Relaxed structures: P4/mbm Hf3Si2(110) on Fm-3m Cu(100)

2 cells of Hf3Si2(110) on 12 of Cu(100), with [001] along [011]; the film is strained by +3.9% and +2.2% in the plane and −1.8% along its normal. The learned potential PET-MAD placed the film on the substrate, for up to three pairs of terminations. DFT then relaxed up to 6 Å on each side of the interface, with the rest of the substrate held and the rest of the film rigid, and the same atoms of each slab alone.

The interface (84 Cu, 36 Hf and 24 Si atoms), relaxed in r2SCAN+rVV10:
144
Lattice="7.5718 0 0 0 10.0957 0 0 0 38.4" pbc="T T F"
Cu 0 2.523 6.645
Cu 2.524 2.523 6.645
Cu 5.048 2.523 6.645
Cu 0 5.047 6.645
Cu 2.524 5.047 6.645
Cu 5.048 5.047 6.645
Cu 0 7.571 6.645
Cu 2.524 7.571 6.645
Cu 5.048 7.571 6.645
Cu 0 10.095 6.645
Cu 2.524 10.095 6.645
Cu 5.048 10.095 6.645
Cu 1.261 1.261 8.363
Cu 3.785 1.261 8.363
Cu 6.309 1.261 8.363
Cu 1.261 3.784 8.363
Cu 3.785 3.784 8.363
Cu 6.309 3.784 8.363
Cu 1.261 6.308 8.363
Cu 3.785 6.308 8.363
Cu 6.309 6.308 8.363
Cu 1.261 8.832 8.363
Cu 3.785 8.832 8.363
Cu 6.309 8.832 8.363
Cu 0.001 0.001 10.14
Cu 2.525 0.001 10.14
Cu 5.048 0.001 10.14
Cu 0.001 2.525 10.14
Cu 2.525 2.525 10.14
Cu 5.048 2.525 10.14
Cu 0.001 5.049 10.14
Cu 2.525 5.049 10.14
Cu 5.048 5.049 10.14
Cu 0.001 7.573 10.14
Cu 2.525 7.573 10.14
Cu 5.048 7.573 10.14
Cu 1.262 1.262 11.894
Cu 3.786 1.262 11.894
Cu 6.31 1.262 11.894
Cu 1.262 3.786 11.894
Cu 3.786 3.786 11.894
Cu 6.31 3.786 11.894
Cu 1.262 6.31 11.894
Cu 3.786 6.31 11.894
Cu 6.31 6.31 11.894
Cu 1.262 8.834 11.894
Cu 3.786 8.834 11.894
Cu 6.31 8.834 11.894
Cu 7.559 0.011 13.674
Cu 2.52 2.534 13.681
Cu 5.069 2.541 13.666
Cu 0.005 2.557 13.684
Cu 0.005 5.015 13.684
Cu 2.519 5.037 13.681
Cu 5.068 5.03 13.665
Cu 2.499 7.573 13.67
Cu 5.048 7.574 13.663
Cu 7.559 7.561 13.674
Cu 2.5 10.094 13.67
Cu 5.049 10.094 13.663
Cu 3.795 1.225 15.386
Cu 1.23 1.284 15.436
Cu 6.31 1.316 15.421
Cu 3.842 3.785 15.411
Cu 1.228 6.287 15.437
Cu 3.794 6.346 15.385
Cu 6.308 6.255 15.419
Cu 3.747 8.833 15.424
Cu 6.289 8.834 15.446
Cu 1.258 3.785 15.544
Cu 1.206 8.834 15.456
Cu 6.387 3.786 15.618
Cu 2.624 2.402 17.108
Cu 2.623 5.169 17.107
Cu 5.026 -0.001 17.191
Cu 7.492 0.125 17.167
Cu 5.013 2.414 17.224
Cu 5.012 5.155 17.223
Cu 7.488 7.448 17.163
Cu 2.455 7.6 17.238
Cu 5.022 7.57 17.191
Cu 2.458 10.066 17.237
Cu 0.148 2.48 17.654
Cu 0.148 5.096 17.66
Si 1.948 3.786 18.73
Si 6.012 3.786 18.708
Hf 0.337 8.83 19.228
Hf 3.918 8.835 19.233
Hf 5.966 1.209 19.632
Hf 5.96 6.36 19.633
Hf 2.032 1.246 19.661
Hf 2.04 6.324 19.662
Hf 3.998 3.784 20.5
Hf 0.193 3.785 20.637
Si 5.91 8.833 20.992
Si 2.112 8.832 21.089
Hf 4.014 0.491 22.14
Hf 4.014 7.079 22.14
Hf 0.201 0.498 22.17
Si 2.117 2.512 22.164
Si 5.874 2.51 22.159
Si 2.118 5.057 22.164
Si 5.873 5.06 22.159
Hf 0.201 7.07 22.17
Si 2.108 8.832 23.438
Si 5.887 8.832 23.403
Hf 0.21 3.785 23.863
Hf 3.995 3.784 23.854
Hf 2.106 1.263 24.613
Hf 5.892 1.263 24.613
Hf 2.103 6.306 24.614
Hf 5.889 6.306 24.614
Hf 0.211 8.832 25.36
Hf 3.997 8.832 25.36
Si 2.104 3.784 25.83
Si 5.89 3.784 25.83
Hf 0.212 2.026 27.041
Hf 3.998 2.026 27.041
Hf 0.21 5.542 27.041
Hf 3.996 5.542 27.041
Si 2.103 7.589 27.039
Si 5.889 7.589 27.039
Si 2.105 10.075 27.041
Si 5.891 10.075 27.041
Si 2.105 3.785 28.249
Si 5.891 3.785 28.249
Hf 0.211 8.834 28.746
Hf 3.997 8.834 28.746
Hf 2.102 1.247 29.448
Hf 5.888 1.247 29.448
Hf 2.102 6.322 29.447
Hf 5.888 6.322 29.447
Hf 0.21 3.782 30.275
Hf 3.996 3.782 30.275
Si 2.103 8.832 30.817
Si 5.889 8.832 30.817
Hf 0.208 0.588 31.716
Hf 3.994 0.588 31.716
Hf 0.207 6.982 31.714
Hf 3.993 6.982 31.714
Si 2.101 2.526 31.875
Si 5.887 2.526 31.875
Si 2.103 5.043 31.875
Si 5.889 5.043 31.875

The strained slab of P4/mbm Hf3Si2(110) alone (36 Hf and 24 Si atoms), relaxed in r2SCAN+rVV10:
60
Lattice="7.5718 0 0 0 10.0957 0 0 0 26.88" pbc="T T F"
Si 2.088 3.782 6.85
Si 5.875 3.781 6.85
Hf 0.195 8.832 7.32
Hf 3.982 8.827 7.319
Hf 2.109 1.255 7.876
Hf 5.854 1.255 7.876
Hf 2.069 6.307 7.876
Hf 5.894 6.307 7.877
Hf 0.196 3.776 8.719
Hf 3.982 3.79 8.719
Si 2.089 8.829 9.138
Si 5.874 8.83 9.138
Hf 0.196 0.491 10.315
Hf 3.982 0.49 10.315
Si 2.09 2.503 10.34
Si 5.874 2.503 10.34
Si 2.088 5.06 10.34
Si 5.876 5.06 10.34
Hf 0.196 7.074 10.315
Hf 3.982 7.073 10.315
Si 2.089 8.829 11.558
Si 5.875 8.829 11.558
Hf 0.196 3.779 12.015
Hf 3.982 3.784 12.015
Hf 2.09 1.26 12.776
Hf 5.876 1.26 12.776
Hf 2.088 6.303 12.777
Hf 5.874 6.303 12.777
Hf 0.196 8.83 13.523
Hf 3.982 8.83 13.523
Si 2.088 3.781 13.993
Si 5.874 3.781 13.993
Hf 0.197 2.024 15.203
Hf 3.983 2.024 15.203
Hf 0.195 5.54 15.204
Hf 3.981 5.54 15.204
Si 2.087 7.586 15.201
Si 5.873 7.586 15.201
Si 2.09 10.073 15.203
Si 5.876 10.073 15.203
Si 2.09 3.782 16.411
Si 5.875 3.782 16.411
Hf 0.195 8.831 16.909
Hf 3.981 8.831 16.909
Hf 2.086 1.244 17.61
Hf 5.872 1.244 17.61
Hf 2.086 6.319 17.609
Hf 5.872 6.319 17.609
Hf 0.194 3.78 18.438
Hf 3.98 3.78 18.438
Si 2.087 8.83 18.979
Si 5.873 8.83 18.979
Hf 0.193 0.585 19.878
Hf 3.979 0.585 19.878
Hf 0.192 6.979 19.876
Hf 3.977 6.979 19.876
Si 2.086 2.523 20.037
Si 5.872 2.523 20.037
Si 2.088 5.041 20.038
Si 5.873 5.041 20.038

The interface (84 Cu, 36 Hf and 24 Si atoms), relaxed in r2SCAN+rVV10:
144
Lattice="7.5718 0 0 0 10.0957 0 0 0 40.32" pbc="T T F"
Cu 0 2.523 7.203
Cu 2.524 2.523 7.203
Cu 5.048 2.523 7.203
Cu 0 5.047 7.203
Cu 2.524 5.047 7.203
Cu 5.048 5.047 7.203
Cu 0 7.571 7.203
Cu 2.524 7.571 7.203
Cu 5.048 7.571 7.203
Cu 0 10.095 7.203
Cu 2.524 10.095 7.203
Cu 5.048 10.095 7.203
Cu 1.261 1.261 8.921
Cu 3.785 1.261 8.921
Cu 6.309 1.261 8.921
Cu 1.261 3.784 8.921
Cu 3.785 3.784 8.921
Cu 6.309 3.784 8.921
Cu 1.261 6.308 8.921
Cu 3.785 6.308 8.921
Cu 6.309 6.308 8.921
Cu 1.261 8.832 8.921
Cu 3.785 8.832 8.921
Cu 6.309 8.832 8.921
Cu 0.001 0.001 10.699
Cu 2.525 0.001 10.699
Cu 5.048 0.001 10.699
Cu 0.001 2.525 10.699
Cu 2.525 2.525 10.699
Cu 5.048 2.525 10.699
Cu 0.001 5.049 10.699
Cu 2.525 5.049 10.699
Cu 5.048 5.049 10.699
Cu 0.001 7.573 10.699
Cu 2.525 7.573 10.699
Cu 5.048 7.573 10.699
Cu 1.262 1.262 12.453
Cu 3.786 1.262 12.453
Cu 6.31 1.262 12.453
Cu 1.262 3.786 12.453
Cu 3.786 3.786 12.453
Cu 6.31 3.786 12.453
Cu 1.262 6.31 12.453
Cu 3.786 6.31 12.453
Cu 6.31 6.31 12.453
Cu 1.262 8.834 12.453
Cu 3.786 8.834 12.453
Cu 6.31 8.834 12.453
Cu 0.007 2.517 14.249
Cu 5.04 2.517 14.25
Cu 0.006 5.055 14.249
Cu 5.039 5.054 14.25
Cu 0.001 7.587 14.22
Cu 2.525 7.6 14.227
Cu 5.048 7.586 14.222
Cu 0.002 10.08 14.22
Cu 2.526 10.067 14.227
Cu 5.049 10.082 14.222
Cu 2.523 2.503 14.251
Cu 2.523 5.069 14.25
Cu 1.246 1.164 15.983
Cu 3.803 1.168 15.99
Cu 6.31 1.213 16.017
Cu 1.288 3.786 16.021
Cu 3.752 3.786 16.022
Cu 6.308 3.786 15.983
Cu 1.244 6.407 15.984
Cu 3.801 6.404 15.989
Cu 6.308 6.359 16.017
Cu 6.317 8.833 15.992
Cu 1.287 8.833 16.106
Cu 3.771 8.834 16.099
Cu 2.514 2.292 17.658
Cu 0.023 2.478 17.69
Cu 5.02 2.487 17.696
Cu 0.023 5.093 17.691
Cu 5.02 5.085 17.696
Cu 2.515 5.281 17.66
Cu 5.099 7.636 17.885
Cu 7.525 7.633 17.898
Cu 5.109 10.032 17.887
Cu 7.535 10.032 17.896
Cu 2.534 7.636 18.092
Cu 2.543 10.033 18.091
Hf 2.597 3.785 19.644
Hf 6.338 3.784 19.657
Hf 0.835 1.297 19.997
Hf 4.289 1.291 20.003
Hf 0.834 6.273 19.997
Hf 4.289 6.279 20.003
Hf 6.349 8.833 20.636
Hf 2.566 8.833 20.741
Si 0.684 3.785 21.392
Si 4.459 3.785 21.416
Si 0.661 7.591 22.399
Si 4.473 7.591 22.403
Si 0.661 10.074 22.399
Si 4.472 10.075 22.403
Hf 2.565 2.018 22.522
Hf 6.357 2.022 22.469
Hf 6.357 5.548 22.469
Hf 2.566 5.552 22.521
Si 0.667 3.785 23.746
Si 4.468 3.785 23.755
Hf 2.566 8.833 24.114
Hf 6.353 8.833 24.108
Hf 0.673 1.258 24.898
Hf 4.459 1.258 24.898
Hf 0.676 6.311 24.897
Hf 4.462 6.311 24.897
Hf 2.567 3.785 25.644
Hf 6.353 3.785 25.644
Si 0.674 8.832 26.114
Si 4.46 8.832 26.114
Hf 2.566 0.495 27.325
Hf 6.352 0.495 27.325
Si 0.673 2.541 27.322
Si 4.459 2.541 27.322
Si 0.675 5.028 27.324
Si 4.461 5.028 27.324
Hf 2.568 7.075 27.324
Hf 6.354 7.075 27.324
Si 0.675 8.833 28.529
Si 4.461 8.833 28.529
Hf 2.566 3.787 28.987
Hf 6.352 3.787 28.987
Hf 0.672 1.264 29.737
Hf 4.458 1.264 29.737
Hf 0.672 6.305 29.737
Hf 4.458 6.305 29.737
Hf 2.567 8.835 30.54
Hf 6.353 8.835 30.54
Si 0.672 3.785 30.907
Si 4.458 3.785 30.907
Si 0.673 7.593 32.131
Si 4.459 7.593 32.131
Si 0.675 10.076 32.135
Si 4.461 10.076 32.135
Hf 2.565 2.065 32.152
Hf 6.351 2.065 32.152
Hf 2.564 5.507 32.154
Hf 6.35 5.507 32.154
Si 0.674 3.785 33.244
Si 4.46 3.785 33.244

The strained slab of P4/mbm Hf3Si2(110) alone (36 Hf and 24 Si atoms), relaxed in r2SCAN+rVV10:
60
Lattice="7.5718 0 0 0 10.0957 0 0 0 26.88" pbc="T T F"
Hf 6.356 3.708 6.555
Hf 2.569 3.856 6.556
Hf 0.928 1.304 7.065
Hf 4.211 1.304 7.065
Hf 0.423 6.261 7.065
Hf 4.716 6.261 7.065
Hf 2.57 8.794 7.909
Hf 6.356 8.866 7.908
Si 0.677 3.782 8.358
Si 4.463 3.782 8.358
Si 0.707 0.01 9.489
Si 4.432 0.01 9.489
Hf 6.355 1.992 9.475
Hf 2.569 2.066 9.549
Hf 6.356 5.498 9.549
Hf 2.57 5.572 9.475
Si 0.647 7.554 9.488
Si 4.493 7.554 9.488
Si 0.677 3.782 10.758
Si 4.463 3.782 10.758
Hf 2.57 8.809 11.176
Hf 6.355 8.85 11.176
Hf 0.676 1.256 11.949
Hf 4.462 1.256 11.949
Hf 0.678 6.308 11.948
Hf 4.464 6.308 11.948
Hf 2.57 3.782 12.695
Hf 6.356 3.782 12.695
Si 0.676 8.829 13.165
Si 4.462 8.829 13.165
Hf 2.568 0.492 14.376
Hf 6.354 0.492 14.376
Si 0.675 2.538 14.374
Si 4.461 2.538 14.374
Si 0.678 5.025 14.375
Si 4.464 5.025 14.375
Hf 2.571 7.072 14.376
Hf 6.356 7.072 14.376
Si 0.678 8.83 15.58
Si 4.464 8.83 15.58
Hf 2.568 3.784 16.038
Hf 6.354 3.784 16.038
Hf 0.675 1.261 16.788
Hf 4.46 1.261 16.788
Hf 0.675 6.302 16.789
Hf 4.46 6.302 16.789
Hf 2.569 8.832 17.592
Hf 6.355 8.832 17.592
Si 0.674 3.782 17.958
Si 4.46 3.782 17.958
Hf 2.567 2.062 19.203
Hf 6.353 2.062 19.203
Hf 2.566 5.504 19.206
Hf 6.352 5.504 19.206
Si 0.675 7.59 19.183
Si 4.461 7.59 19.183
Si 0.678 10.073 19.186
Si 4.463 10.073 19.186
Si 0.677 3.782 20.295
Si 4.463 3.782 20.295

The interface (84 Cu, 36 Hf and 24 Si atoms), relaxed in r2SCAN+rVV10:
144
Lattice="7.5718 0 0 0 10.0957 0 0 0 40.32" pbc="T T F"
Cu 0 2.523 7.41
Cu 2.524 2.523 7.41
Cu 5.048 2.523 7.41
Cu 0 5.047 7.41
Cu 2.524 5.047 7.41
Cu 5.048 5.047 7.41
Cu 0 7.571 7.41
Cu 2.524 7.571 7.41
Cu 5.048 7.571 7.41
Cu 0 10.095 7.41
Cu 2.524 10.095 7.41
Cu 5.048 10.095 7.41
Cu 1.261 1.261 9.128
Cu 3.785 1.261 9.128
Cu 6.309 1.261 9.128
Cu 1.261 3.784 9.128
Cu 3.785 3.784 9.128
Cu 6.309 3.784 9.128
Cu 1.261 6.308 9.128
Cu 3.785 6.308 9.128
Cu 6.309 6.308 9.128
Cu 1.261 8.832 9.128
Cu 3.785 8.832 9.128
Cu 6.309 8.832 9.128
Cu 0.001 0.001 10.905
Cu 2.525 0.001 10.905
Cu 5.048 0.001 10.905
Cu 0.001 2.525 10.905
Cu 2.525 2.525 10.905
Cu 5.048 2.525 10.905
Cu 0.001 5.049 10.905
Cu 2.525 5.049 10.905
Cu 5.048 5.049 10.905
Cu 0.001 7.573 10.905
Cu 2.525 7.573 10.905
Cu 5.048 7.573 10.905
Cu 1.262 1.262 12.659
Cu 3.786 1.262 12.659
Cu 6.31 1.262 12.659
Cu 1.262 3.786 12.659
Cu 3.786 3.786 12.659
Cu 6.31 3.786 12.659
Cu 1.262 6.31 12.659
Cu 3.786 6.31 12.659
Cu 6.31 6.31 12.659
Cu 1.262 8.834 12.659
Cu 3.786 8.834 12.659
Cu 6.31 8.834 12.659
Cu 0 2.495 14.419
Cu 2.524 2.49 14.431
Cu 5.048 2.49 14.431
Cu 0.001 5.074 14.419
Cu 2.524 5.08 14.43
Cu 5.049 5.081 14.43
Cu 0 7.607 14.441
Cu 2.512 7.598 14.446
Cu 5.06 7.598 14.446
Cu -0.001 10.053 14.439
Cu 2.51 10.063 14.444
Cu 5.061 10.063 14.443
Cu 1.269 3.782 16.111
Cu 3.786 3.789 16.133
Cu 6.304 3.784 16.111
Cu 1.226 1.176 16.208
Cu 3.786 1.167 16.175
Cu 6.345 1.177 16.207
Cu 1.228 6.384 16.213
Cu 3.787 6.394 16.184
Cu 6.347 6.386 16.214
Cu 3.785 8.83 16.299
Cu 1.232 8.827 16.37
Cu 6.337 8.829 16.37
Cu 2.548 2.415 17.809
Cu 5.023 2.418 17.808
Cu 2.545 5.145 17.824
Cu 5.031 5.147 17.825
Cu 0 2.537 17.88
Cu 0.002 5.012 17.881
Cu 2.536 0.005 18.12
Cu 5.032 0.008 18.12
Cu 2.537 7.558 18.122
Cu 5.033 7.561 18.124
Cu 7.57 0.016 18.389
Cu 7.571 7.521 18.405
Si 1.718 3.765 19.364
Si 5.861 3.765 19.363
Hf 3.789 1.981 20.33
Hf 3.789 5.537 20.338
Si 1.861 7.564 20.365
Si 5.719 7.564 20.364
Si 1.861 10.047 20.361
Si 5.718 10.047 20.359
Hf 0.005 1.979 20.512
Hf 0.004 5.538 20.519
Si 1.919 3.756 21.659
Si 5.661 3.756 21.658
Hf 0.004 8.806 22.003
Hf 3.79 8.805 21.963
Hf 1.934 1.217 22.781
Hf 5.645 1.217 22.781
Hf 1.935 6.295 22.783
Hf 5.646 6.295 22.783
Hf 0.004 3.756 23.546
Hf 3.79 3.756 23.563
Si 1.902 8.804 23.986
Si 5.678 8.804 23.986
Hf 0.003 0.466 25.212
Hf 3.789 0.466 25.212
Si 1.896 2.512 25.209
Si 5.682 2.512 25.209
Si 1.898 4.999 25.211
Si 5.684 4.999 25.211
Hf 0.005 7.046 25.212
Hf 3.791 7.046 25.212
Si 1.897 8.804 26.423
Si 5.683 8.804 26.423
Hf 0.004 3.756 26.89
Hf 3.79 3.756 26.89
Hf 1.899 1.234 27.637
Hf 5.685 1.234 27.637
Hf 1.896 6.277 27.639
Hf 5.682 6.277 27.639
Hf 0.005 8.806 28.396
Hf 3.791 8.806 28.396
Si 1.898 3.755 28.821
Si 5.684 3.755 28.821
Hf 0.005 2.008 30.068
Hf 3.791 2.008 30.068
Hf 0.004 5.51 30.067
Hf 3.79 5.51 30.067
Si 1.898 7.538 30.079
Si 5.684 7.538 30.079
Si 1.898 10.071 30.08
Si 5.684 10.071 30.08
Si 1.896 3.758 31.21
Si 5.682 3.758 31.21
Hf 0.004 8.805 31.659
Hf 3.79 8.805 31.659
Hf 1.897 1.273 32.49
Hf 5.683 1.273 32.49
Hf 1.896 6.244 32.489
Hf 5.682 6.244 32.489
Hf 0.002 3.761 33.009
Hf 3.787 3.761 33.009

The strained slab of P4/mbm Hf3Si2(110) alone (36 Hf and 24 Si atoms), relaxed in r2SCAN+rVV10:
60
Lattice="7.5718 0 0 0 10.0957 0 0 0 26.88" pbc="T T F"
Si 1.899 3.731 6.576
Si 5.685 3.731 6.576
Hf 0.006 2 7.623
Hf 3.792 2 7.623
Hf 0.006 5.462 7.624
Hf 3.792 5.462 7.624
Si 1.9 7.513 7.683
Si 5.686 7.513 7.683
Si 1.9 10.046 7.681
Si 5.686 10.046 7.681
Si 1.899 3.731 8.911
Si 5.685 3.731 8.911
Hf 0.007 8.779 9.257
Hf 3.793 8.779 9.257
Hf 1.899 1.205 10.089
Hf 5.685 1.205 10.089
Hf 1.9 6.256 10.089
Hf 5.686 6.256 10.089
Hf 0.007 3.731 10.825
Hf 3.792 3.731 10.825
Si 1.899 8.779 11.288
Si 5.685 8.779 11.288
Hf 0.006 0.441 12.502
Hf 3.792 0.441 12.502
Si 1.898 2.487 12.499
Si 5.684 2.487 12.499
Si 1.901 4.974 12.501
Si 5.687 4.974 12.501
Hf 0.008 7.021 12.502
Hf 3.794 7.021 12.502
Si 1.899 8.778 13.713
Si 5.685 8.778 13.713
Hf 0.007 3.731 14.181
Hf 3.793 3.731 14.181
Hf 1.901 1.209 14.927
Hf 5.687 1.209 14.927
Hf 1.899 6.252 14.928
Hf 5.685 6.252 14.928
Hf 0.007 8.781 15.686
Hf 3.793 8.781 15.686
Si 1.9 3.73 16.111
Si 5.686 3.73 16.111
Hf 0.007 1.983 17.358
Hf 3.793 1.983 17.358
Hf 0.007 5.485 17.357
Hf 3.793 5.485 17.357
Si 1.9 7.513 17.369
Si 5.686 7.513 17.369
Si 1.901 10.046 17.37
Si 5.686 10.046 17.37
Si 1.898 3.733 18.5
Si 5.684 3.733 18.5
Hf 0.006 8.78 18.949
Hf 3.792 8.78 18.949
Hf 1.9 1.248 19.78
Hf 5.686 1.248 19.78
Hf 1.898 6.218 19.779
Hf 5.684 6.218 19.779
Hf 0.004 3.735 20.299
Hf 3.79 3.735 20.299
